Relaxed structures from a DFT study of these cases:
- the reaction butanal → C4H7O* + H* (by C-H scission) on bare Mo(110)
- butanal adsorbed on bare Mo(110)

They can include metastable forms and reference structures, such as a clean host or a free molecule. Learned potentials proposed many of the starting structures, and made any amorphous part.

A slab (C4H8Mo64O), relaxed in r2SCAN+rVV10 with the first 32 atoms held:
77
Lattice="10.8912 0 0 -3.6304 10.2683 0 0 0 27.5" pbc="T T F"
Mo 0.908 1.284 6
Mo 3.63 1.284 6
Mo 6.353 1.284 6
Mo 9.076 1.284 6
Mo 0 3.851 6
Mo 2.723 3.851 6
Mo 5.446 3.851 6
Mo 8.168 3.851 6
Mo -0.908 6.418 6
Mo 1.815 6.418 6
Mo 4.538 6.418 6
Mo 7.261 6.418 6
Mo -1.815 8.985 6
Mo 0.908 8.985 6
Mo 3.63 8.985 6
Mo 6.353 8.985 6
Mo 0 0 8.223
Mo 2.723 0 8.223
Mo 5.446 0 8.223
Mo 8.168 0 8.223
Mo -0.908 2.567 8.223
Mo 1.815 2.567 8.223
Mo 4.538 2.567 8.223
Mo 7.261 2.567 8.223
Mo -1.815 5.134 8.223
Mo 0.908 5.134 8.223
Mo 3.63 5.134 8.223
Mo 6.353 5.134 8.223
Mo -2.723 7.701 8.223
Mo 0 7.701 8.223
Mo 2.723 7.701 8.223
Mo 5.446 7.701 8.223
Mo 2.71 3.82 10.424
Mo -0.907 6.416 10.448
Mo 7.25 6.422 10.446
Mo 6.365 9.021 10.423
Mo 0.909 1.282 10.459
Mo 3.639 1.28 10.46
Mo 6.356 1.28 10.46
Mo 9.07 1.29 10.454
Mo -0.007 3.849 10.454
Mo 5.437 3.855 10.464
Mo 8.147 3.861 10.463
Mo 1.828 6.411 10.468
Mo 4.537 6.411 10.458
Mo -1.806 8.983 10.456
Mo 0.928 8.975 10.462
Mo 3.629 8.98 10.465
Mo 0.001 0.022 12.575
Mo 8.161 0.014 12.596
Mo 1.819 2.56 12.581
Mo 4.523 2.565 12.581
Mo 7.254 2.561 12.578
Mo 9.982 2.561 12.585
Mo 0.865 5.113 12.568
Mo 3.586 5.066 12.613
Mo 9.05 5.16 12.576
Mo -2.682 7.706 12.571
Mo 0.032 7.673 12.592
Mo 5.511 7.783 12.55
Mo 1.839 10.234 12.593
Mo -0.9 10.263 12.588
Mo 6.297 5.179 12.715
Mo 2.71 7.659 12.695
O 3.664 6.351 14.252
C 5.086 6.424 14.3
H 5.349 7.485 14.618
H 6.406 4.649 14.684
C 5.799 5.471 15.228
H 7.381 6.866 15.607
H 5.057 4.865 15.757
H 8.316 4.608 16.099
C 6.79 6.14 16.178
C 7.716 5.137 16.846
H 6.222 6.706 16.922
H 7.152 4.391 17.411
H 8.402 5.632 17.533

A slab (C4H8Mo64O), relaxed in r2SCAN+rVV10 with the first 32 atoms held:
77
Lattice="10.8912 0 0 -3.6304 10.2683 0 0 0 27.5" pbc="T T F"
Mo 0.908 1.284 6
Mo 3.63 1.284 6
Mo 6.353 1.284 6
Mo 9.076 1.284 6
Mo 0 3.851 6
Mo 2.723 3.851 6
Mo 5.446 3.851 6
Mo 8.168 3.851 6
Mo -0.908 6.418 6
Mo 1.815 6.418 6
Mo 4.538 6.418 6
Mo 7.261 6.418 6
Mo -1.815 8.985 6
Mo 0.908 8.985 6
Mo 3.63 8.985 6
Mo 6.353 8.985 6
Mo 0 0 8.223
Mo 2.723 0 8.223
Mo 5.446 0 8.223
Mo 8.168 0 8.223
Mo -0.908 2.567 8.223
Mo 1.815 2.567 8.223
Mo 4.538 2.567 8.223
Mo 7.261 2.567 8.223
Mo -1.815 5.134 8.223
Mo 0.908 5.134 8.223
Mo 3.63 5.134 8.223
Mo 6.353 5.134 8.223
Mo -2.723 7.701 8.223
Mo 0 7.701 8.223
Mo 2.723 7.701 8.223
Mo 5.446 7.701 8.223
Mo 6.355 1.287 10.442
Mo 9.07 1.293 10.449
Mo 2.696 3.832 10.424
Mo 6.375 9.007 10.426
Mo 0.907 1.281 10.46
Mo 3.634 1.276 10.457
Mo -0.007 3.853 10.454
Mo 5.436 3.86 10.465
Mo 8.156 3.867 10.451
Mo -0.906 6.416 10.451
Mo 1.819 6.413 10.463
Mo 4.537 6.414 10.466
Mo 7.245 6.427 10.478
Mo -1.802 8.982 10.457
Mo 0.922 8.972 10.455
Mo 3.643 8.97 10.464
Mo 0.025 0.02 12.565
Mo 8.167 0.038 12.574
Mo 4.532 2.515 12.567
Mo 1.802 2.571 12.575
Mo 7.223 2.598 12.584
Mo 9.971 2.578 12.584
Mo 0.912 5.133 12.588
Mo 3.572 5.059 12.599
Mo 9.047 5.147 12.588
Mo -2.675 7.697 12.57
Mo 0.038 7.694 12.593
Mo -0.912 10.265 12.588
Mo 1.848 10.254 12.586
Mo 6.331 5.104 12.664
Mo 2.748 7.715 12.655
Mo 5.481 7.845 12.674
O 4.79 5.572 14.201
C 4.389 6.935 14.382
H 6.279 8.114 14.521
H 3.398 6.981 14.88
C 5.418 7.702 15.179
H 4.214 9.473 15.35
H 6.583 10.195 15.706
H 5.975 6.991 15.801
C 4.886 8.878 15.985
C 6.003 9.756 16.526
H 4.272 8.487 16.802
H 9.236 0.311 17.121
H 6.691 9.183 17.153

A slab (C4H8Mo64O), relaxed in r2SCAN+rVV10 with the first 32 atoms held:
77
Lattice="10.8912 0 0 -3.6304 10.2683 0 0 0 27.5" pbc="T T F"
Mo 0.908 1.284 6
Mo 3.63 1.284 6
Mo 6.353 1.284 6
Mo 9.076 1.284 6
Mo 0 3.851 6
Mo 2.723 3.851 6
Mo 5.446 3.851 6
Mo 8.168 3.851 6
Mo -0.908 6.418 6
Mo 1.815 6.418 6
Mo 4.538 6.418 6
Mo 7.261 6.418 6
Mo -1.815 8.985 6
Mo 0.908 8.985 6
Mo 3.63 8.985 6
Mo 6.353 8.985 6
Mo 0 0 8.223
Mo 2.723 0 8.223
Mo 5.446 0 8.223
Mo 8.168 0 8.223
Mo -0.908 2.567 8.223
Mo 1.815 2.567 8.223
Mo 4.538 2.567 8.223
Mo 7.261 2.567 8.223
Mo -1.815 5.134 8.223
Mo 0.908 5.134 8.223
Mo 3.63 5.134 8.223
Mo 6.353 5.134 8.223
Mo -2.723 7.701 8.223
Mo 0 7.701 8.223
Mo 2.723 7.701 8.223
Mo 5.446 7.701 8.223
Mo 0.906 1.274 10.443
Mo 3.629 1.282 10.44
Mo 5.443 3.859 10.445
Mo 8.167 3.855 10.446
Mo -1.813 8.982 10.449
Mo 0.9 8.989 10.442
Mo 6.353 1.286 10.451
Mo 9.071 1.285 10.463
Mo -0.008 3.842 10.45
Mo 2.712 3.865 10.47
Mo -0.894 6.41 10.46
Mo 1.823 6.422 10.466
Mo 4.553 6.415 10.453
Mo 7.261 6.42 10.451
Mo 3.627 8.988 10.47
Mo 6.354 8.987 10.462
Mo 2.732 0.002 12.585
Mo 5.438 0.017 12.587
Mo 8.18 -0.001 12.587
Mo 1.839 2.57 12.589
Mo 4.554 2.562 12.578
Mo 7.249 2.576 12.583
Mo 9.942 2.584 12.597
Mo -1.816 5.147 12.568
Mo 6.332 5.141 12.595
Mo -2.722 7.701 12.589
Mo -0.014 7.737 12.585
Mo 2.713 7.749 12.553
Mo 5.451 7.698 12.589
Mo -3.626 10.262 12.572
Mo 3.665 5.086 12.652
Mo 0.914 5.15 12.711
O 2.283 5.129 14.345
C 1.539 3.964 14.491
H 2.226 3.051 14.566
H 9.849 2.899 14.794
H 0.179 1.866 15.575
C -0.367 2.809 15.682
C 0.592 3.985 15.671
H 0.033 4.929 15.656
H 1.182 3.988 16.598
H 8.921 1.934 16.843
C 9.616 2.773 16.9
H 9.032 3.692 16.976
H -0.689 2.667 17.815

A slab (C4H8Mo64O), relaxed in r2SCAN+rVV10 with the first 32 atoms held:
77
Lattice="10.8912 0 0 -3.6304 10.2683 0 0 0 27.5" pbc="T T F"
Mo 0.908 1.284 6
Mo 3.63 1.284 6
Mo 6.353 1.284 6
Mo 9.076 1.284 6
Mo 0 3.851 6
Mo 2.723 3.851 6
Mo 5.446 3.851 6
Mo 8.168 3.851 6
Mo -0.908 6.418 6
Mo 1.815 6.418 6
Mo 4.538 6.418 6
Mo 7.261 6.418 6
Mo -1.815 8.985 6
Mo 0.908 8.985 6
Mo 3.63 8.985 6
Mo 6.353 8.985 6
Mo 0 0 8.223
Mo 2.723 0 8.223
Mo 5.446 0 8.223
Mo 8.168 0 8.223
Mo -0.908 2.567 8.223
Mo 1.815 2.567 8.223
Mo 4.538 2.567 8.223
Mo 7.261 2.567 8.223
Mo -1.815 5.134 8.223
Mo 0.908 5.134 8.223
Mo 3.63 5.134 8.223
Mo 6.353 5.134 8.223
Mo -2.723 7.701 8.223
Mo 0 7.701 8.223
Mo 2.723 7.701 8.223
Mo 5.446 7.701 8.223
Mo 6.351 1.286 10.444
Mo 2.702 3.831 10.427
Mo 6.374 8.997 10.436
Mo 0.908 1.282 10.459
Mo 3.631 1.277 10.453
Mo 9.073 1.289 10.461
Mo -0.004 3.852 10.458
Mo 5.444 3.856 10.453
Mo 8.159 3.86 10.455
Mo -0.904 6.419 10.454
Mo 1.82 6.418 10.469
Mo 4.541 6.428 10.455
Mo 7.261 6.421 10.454
Mo -1.81 8.98 10.459
Mo 0.919 8.973 10.453
Mo 3.641 8.976 10.47
Mo 8.171 0.046 12.56
Mo 4.554 2.55 12.575
Mo -0.895 2.569 12.588
Mo 1.798 2.563 12.577
Mo 7.225 2.604 12.584
Mo 0.901 5.139 12.592
Mo 3.616 5.066 12.578
Mo 9.06 5.144 12.578
Mo 0.034 7.685 12.59
Mo 5.478 7.705 12.641
Mo 8.158 7.696 12.59
Mo -0.902 10.263 12.581
Mo 1.843 10.255 12.585
Mo 7.259 10.262 12.579
Mo 6.31 5.179 12.651
Mo 2.723 7.744 12.679
O 4.209 7.39 14.253
C 4.751 6.071 14.371
H 3.835 5.366 14.507
H 7.411 6.715 15.231
H 5.848 4.854 15.745
C 5.481 5.886 15.699
H 6.256 7.889 15.846
C 6.617 6.864 15.977
H 4.733 5.989 16.498
C 7.193 6.682 17.374
H 7.572 5.667 17.512
H 8.017 7.374 17.551
H 6.434 6.862 18.138

A slab (C4H8Mo64O), relaxed in r2SCAN+rVV10 with the first 32 atoms held:
77
Lattice="10.8912 0 0 -3.6304 10.2683 0 0 0 27.5" pbc="T T F"
Mo 0.908 1.284 6
Mo 3.63 1.284 6
Mo 6.353 1.284 6
Mo 9.076 1.284 6
Mo 0 3.851 6
Mo 2.723 3.851 6
Mo 5.446 3.851 6
Mo 8.168 3.851 6
Mo -0.908 6.418 6
Mo 1.815 6.418 6
Mo 4.538 6.418 6
Mo 7.261 6.418 6
Mo -1.815 8.985 6
Mo 0.908 8.985 6
Mo 3.63 8.985 6
Mo 6.353 8.985 6
Mo 0 0 8.223
Mo 2.723 0 8.223
Mo 5.446 0 8.223
Mo 8.168 0 8.223
Mo -0.908 2.567 8.223
Mo 1.815 2.567 8.223
Mo 4.538 2.567 8.223
Mo 7.261 2.567 8.223
Mo -1.815 5.134 8.223
Mo 0.908 5.134 8.223
Mo 3.63 5.134 8.223
Mo 6.353 5.134 8.223
Mo -2.723 7.701 8.223
Mo 0 7.701 8.223
Mo 2.723 7.701 8.223
Mo 5.446 7.701 8.223
Mo 2.72 3.826 10.44
Mo -0.911 6.419 10.446
Mo 6.364 9.011 10.427
Mo 0.909 1.282 10.46
Mo 3.635 1.279 10.457
Mo 6.353 1.283 10.458
Mo 9.073 1.286 10.456
Mo -0.003 3.849 10.459
Mo 5.442 3.849 10.456
Mo 8.154 3.856 10.456
Mo 1.827 6.412 10.47
Mo 4.533 6.411 10.457
Mo 7.254 6.417 10.452
Mo -1.81 8.984 10.455
Mo 0.921 8.98 10.454
Mo 3.632 8.981 10.467
Mo -0.003 0.023 12.576
Mo 8.162 0.004 12.589
Mo 1.823 2.568 12.584
Mo 4.533 2.57 12.591
Mo 7.245 2.579 12.576
Mo 9.987 2.554 12.586
Mo 0.869 5.116 12.562
Mo 3.635 5.091 12.643
Mo 9.045 5.153 12.57
Mo -2.702 7.699 12.578
Mo 0.025 7.68 12.584
Mo 5.505 7.741 12.578
Mo 1.838 10.245 12.592
Mo -0.898 10.267 12.582
Mo 6.298 5.172 12.667
Mo 2.684 7.686 12.674
O 3.514 6.419 14.239
C 4.941 6.379 14.381
H 5.261 7.483 14.537
H 7.278 5.025 15.109
H 7.444 7.547 15.304
H 4.841 4.702 15.677
C 5.306 5.692 15.691
C 6.803 5.563 15.951
C 7.517 6.887 16.178
H -2.312 6.734 16.377
H 4.833 6.252 16.51
H 6.947 4.914 16.82
H 7.085 7.426 17.025

A slab (C4H8Mo64O), relaxed in r2SCAN+rVV10 with the first 32 atoms held:
77
Lattice="10.8912 0 0 -3.6304 10.2683 0 0 0 27.5" pbc="T T F"
Mo 0.908 1.284 6
Mo 3.63 1.284 6
Mo 6.353 1.284 6
Mo 9.076 1.284 6
Mo 0 3.851 6
Mo 2.723 3.851 6
Mo 5.446 3.851 6
Mo 8.168 3.851 6
Mo -0.908 6.418 6
Mo 1.815 6.418 6
Mo 4.538 6.418 6
Mo 7.261 6.418 6
Mo -1.815 8.985 6
Mo 0.908 8.985 6
Mo 3.63 8.985 6
Mo 6.353 8.985 6
Mo 0 0 8.223
Mo 2.723 0 8.223
Mo 5.446 0 8.223
Mo 8.168 0 8.223
Mo -0.908 2.567 8.223
Mo 1.815 2.567 8.223
Mo 4.538 2.567 8.223
Mo 7.261 2.567 8.223
Mo -1.815 5.134 8.223
Mo 0.908 5.134 8.223
Mo 3.63 5.134 8.223
Mo 6.353 5.134 8.223
Mo -2.723 7.701 8.223
Mo 0 7.701 8.223
Mo 2.723 7.701 8.223
Mo 5.446 7.701 8.223
Mo 9.072 1.285 10.45
Mo 2.711 3.821 10.423
Mo -0.903 6.419 10.448
Mo 6.36 9.006 10.427
Mo 0.905 1.28 10.458
Mo 3.631 1.278 10.458
Mo 6.352 1.285 10.455
Mo -0.001 3.85 10.452
Mo 5.441 3.852 10.471
Mo 8.158 3.853 10.454
Mo 1.829 6.412 10.464
Mo 4.536 6.411 10.461
Mo 7.257 6.424 10.462
Mo -1.806 8.981 10.461
Mo 0.917 8.98 10.451
Mo 3.631 8.981 10.459
Mo 2.733 0.006 12.583
Mo 8.177 0.005 12.581
Mo 10.876 0.004 12.568
Mo -0.903 2.565 12.584
Mo 1.825 2.561 12.58
Mo 4.529 2.592 12.592
Mo 7.255 2.572 12.597
Mo -1.819 5.145 12.589
Mo 0.893 5.129 12.579
Mo 3.597 5.085 12.616
Mo -2.702 7.703 12.589
Mo 0.049 7.681 12.589
Mo 5.469 7.693 12.609
Mo 1.841 10.244 12.587
Mo 6.425 5.117 12.661
Mo 2.702 7.728 12.653
O 3.986 6.551 14.093
C 5.403 6.521 14.411
H 5.681 5.435 14.611
H 7.704 7.893 14.997
H 5.317 8.319 15.561
C 5.745 7.314 15.658
H 7.684 6.406 15.94
C 7.246 7.408 15.884
H 5.265 6.849 16.53
H 7.223 9.246 17.024
C 7.61 8.229 17.111
H -2.2 8.289 17.234
H 7.191 7.785 18.017

A slab (C4H8Mo64O), relaxed in r2SCAN+rVV10 with the first 32 atoms held:
77
Lattice="10.8912 0 0 -3.6304 10.2683 0 0 0 27.5" pbc="T T F"
Mo 0.908 1.284 6
Mo 3.63 1.284 6
Mo 6.353 1.284 6
Mo 9.076 1.284 6
Mo 0 3.851 6
Mo 2.723 3.851 6
Mo 5.446 3.851 6
Mo 8.168 3.851 6
Mo -0.908 6.418 6
Mo 1.815 6.418 6
Mo 4.538 6.418 6
Mo 7.261 6.418 6
Mo -1.815 8.985 6
Mo 0.908 8.985 6
Mo 3.63 8.985 6
Mo 6.353 8.985 6
Mo 0 0 8.223
Mo 2.723 0 8.223
Mo 5.446 0 8.223
Mo 8.168 0 8.223
Mo -0.908 2.567 8.223
Mo 1.815 2.567 8.223
Mo 4.538 2.567 8.223
Mo 7.261 2.567 8.223
Mo -1.815 5.134 8.223
Mo 0.908 5.134 8.223
Mo 3.63 5.134 8.223
Mo 6.353 5.134 8.223
Mo -2.723 7.701 8.223
Mo 0 7.701 8.223
Mo 2.723 7.701 8.223
Mo 5.446 7.701 8.223
Mo 2.706 3.824 10.418
Mo -0.905 6.415 10.449
Mo 7.265 6.428 10.435
Mo 6.365 9.017 10.421
Mo 0.908 1.282 10.457
Mo 3.638 1.28 10.464
Mo 6.361 1.281 10.462
Mo 9.071 1.292 10.454
Mo 5.432 3.847 10.454
Mo -0.009 3.854 10.456
Mo 8.149 3.867 10.47
Mo 1.829 6.411 10.467
Mo 4.541 6.404 10.456
Mo -1.801 8.987 10.457
Mo 0.931 8.968 10.464
Mo 3.632 8.977 10.465
Mo 5.511 7.771 12.546
Mo 0.01 0.019 12.578
Mo 2.722 0.009 12.585
Mo 8.192 0.007 12.592
Mo 7.26 2.543 12.622
Mo 9.981 2.548 12.584
Mo 1.819 2.557 12.58
Mo 4.506 2.585 12.585
Mo 0.871 5.115 12.562
Mo 3.604 5.078 12.604
Mo 9.035 5.142 12.612
Mo -2.674 7.704 12.56
Mo 0.043 7.686 12.589
Mo 1.865 10.226 12.622
Mo 6.351 5.17 12.731
Mo 2.725 7.669 12.696
H 5.798 1.659 13.7
O 3.712 6.346 14.263
C 5.114 6.436 14.328
H 5.425 7.5 14.602
H 8.789 4.862 15.043
C 5.938 5.434 14.959
H 5.39 4.573 15.342
H 7.428 6.88 15.502
C 7.063 5.908 15.859
C 8.233 4.95 15.992
H 7.903 3.941 16.249
H 8.945 5.292 16.745
H 6.641 6.084 16.858
